Relaxed structures from a DFT study of Hf(HCl)NCl2 adsorbed on Hf/N-terminated HfN(100)

They can include metastable forms and reference structures, such as a clean host or a free molecule. Learned potentials proposed many of the starting structures, and made any amorphous part.

A slab (Cl3HHf41N41), relaxed in rev-vdW-DF2 with the first 40 atoms held:
86
Lattice="10.1277 0 0 0 10.1277 0 0 0 25" pbc="T T F"
N 0.01 0 6
Hf 5.074 0 6
N 3.048 1.013 6
Hf 8.112 1.013 6
Hf 1.023 2.026 6
N 6.087 2.026 6
Hf 4.061 3.038 6
N 9.125 3.038 6
N 2.035 4.051 6
Hf 7.099 4.051 6
Hf 0.01 5.064 6
N 5.074 5.064 6
Hf 3.048 6.077 6
N 8.112 6.077 6
N 1.023 7.089 6
Hf 6.087 7.089 6
N 4.061 8.102 6
Hf 9.125 8.102 6
Hf 2.035 9.115 6
N 7.099 9.115 6
Hf 0.01 0 8.265
N 5.074 0 8.265
Hf 3.048 1.013 8.265
N 8.112 1.013 8.265
N 1.023 2.026 8.265
Hf 6.087 2.026 8.265
N 4.061 3.038 8.265
Hf 9.125 3.038 8.265
Hf 2.035 4.051 8.265
N 7.099 4.051 8.265
N 0.01 5.064 8.265
Hf 5.074 5.064 8.265
N 3.048 6.077 8.265
Hf 8.112 6.077 8.265
Hf 1.023 7.089 8.265
N 6.087 7.089 8.265
Hf 4.061 8.102 8.265
N 9.125 8.102 8.265
N 2.035 9.115 8.265
Hf 7.099 9.115 8.265
Hf 5.085 0.015 10.522
Hf 8.1 1.035 10.519
Hf 1.02 2.031 10.521
Hf 4.099 3.056 10.523
Hf 10.114 5.063 10.52
Hf 3.072 6.059 10.508
Hf 6.092 7.048 10.523
Hf 9.114 8.084 10.521
Hf 2.036 9.115 10.511
N 3.054 1.02 10.56
N 6.089 2.028 10.559
N 9.116 3.044 10.573
N 2.04 4.051 10.562
N 5.07 5.065 10.58
N 8.11 6.077 10.557
N 1.032 7.085 10.557
N 4.067 8.101 10.564
N 7.099 9.106 10.56
N 0.003 10.123 10.554
Hf 7.087 4.061 10.657
Hf 3.032 1.009 12.701
Hf 9.203 2.995 12.747
Hf 2.027 4.044 12.702
Hf 1.032 7.094 12.695
Hf 4.056 8.126 12.701
Hf 7.107 9.116 12.694
Hf 0.019 10.114 12.701
N 8.133 0.997 12.806
Hf 6.079 1.957 12.802
N 4.041 3.021 12.773
N 0.034 5.064 12.805
N 3.023 6.091 12.8
Hf 8.161 6.123 12.807
N 6.083 7.117 12.774
N 9.138 8.126 12.809
N 2.037 9.109 12.847
N 5.066 10.102 12.808
N 1.041 2.017 12.86
N 7.107 4.046 12.94
Hf 5.003 5.099 13.025
N 5.278 4.958 15.007
Hf 6.952 4.132 15.094
Cl 8.368 6.19 15.442
Cl 6.151 1.746 15.455
H 7.07 2.544 17.788
Cl 7.627 3.722 17.806

A slab (Cl3HHf41N41), relaxed in rev-vdW-DF2 with the first 40 atoms held:
86
Lattice="10.1277 0 0 0 10.1277 0 0 0 25" pbc="T T F"
N 0.01 0 6
Hf 5.074 0 6
N 3.048 1.013 6
Hf 8.112 1.013 6
Hf 1.023 2.026 6
N 6.087 2.026 6
Hf 4.061 3.038 6
N 9.125 3.038 6
N 2.035 4.051 6
Hf 7.099 4.051 6
Hf 0.01 5.064 6
N 5.074 5.064 6
Hf 3.048 6.077 6
N 8.112 6.077 6
N 1.023 7.089 6
Hf 6.087 7.089 6
N 4.061 8.102 6
Hf 9.125 8.102 6
Hf 2.035 9.115 6
N 7.099 9.115 6
Hf 0.01 0 8.265
N 5.074 0 8.265
Hf 3.048 1.013 8.265
N 8.112 1.013 8.265
N 1.023 2.026 8.265
Hf 6.087 2.026 8.265
N 4.061 3.038 8.265
Hf 9.125 3.038 8.265
Hf 2.035 4.051 8.265
N 7.099 4.051 8.265
N 0.01 5.064 8.265
Hf 5.074 5.064 8.265
N 3.048 6.077 8.265
Hf 8.112 6.077 8.265
Hf 1.023 7.089 8.265
N 6.087 7.089 8.265
Hf 4.061 8.102 8.265
N 9.125 8.102 8.265
N 2.035 9.115 8.265
Hf 7.099 9.115 8.265
N 0 0.006 10.548
Hf 5.113 0.02 10.523
Hf 0.994 2.021 10.529
Hf 4.079 3.026 10.504
Hf 7.102 4.011 10.526
Hf 10.124 5.049 10.523
Hf 3.049 6.076 10.506
Hf 6.101 7.106 10.521
Hf 9.113 8.133 10.528
Hf 2.023 9.127 10.525
N 3.051 1.015 10.553
N 6.086 2.026 10.585
N 9.119 3.039 10.556
N 2.04 4.048 10.556
N 5.079 5.066 10.562
N 8.111 6.07 10.56
N 1.017 7.087 10.554
N 4.063 8.111 10.562
N 7.1 9.118 10.555
Hf 8.103 1.016 10.662
Hf 3.034 1.005 12.69
Hf 2.046 4.059 12.694
Hf 5.068 5.096 12.699
Hf 8.115 6.08 12.695
Hf 1.026 7.074 12.697
Hf 4.045 8.102 12.699
Hf 0.088 10.092 12.749
N 1.038 2.032 12.82
N 4.028 3.061 12.796
Hf 9.172 3.093 12.791
N 7.093 4.084 12.778
N 0.019 5.087 12.821
N 3.045 6.074 12.841
N 6.074 7.067 12.812
N 9.144 8.092 12.82
Hf 7.086 9.041 12.8
N 2.065 9.101 12.827
N 5.047 10.113 12.771
N 8.113 1.008 12.964
Hf 5.983 2.081 13.002
N 6.239 1.956 14.994
Hf 7.88 1.089 15.07
Cl 9.41 3.08 15.528
Cl 7.16 8.868 15.474
Cl 0.684 0.107 15.601
H 0.507 1.45 15.661
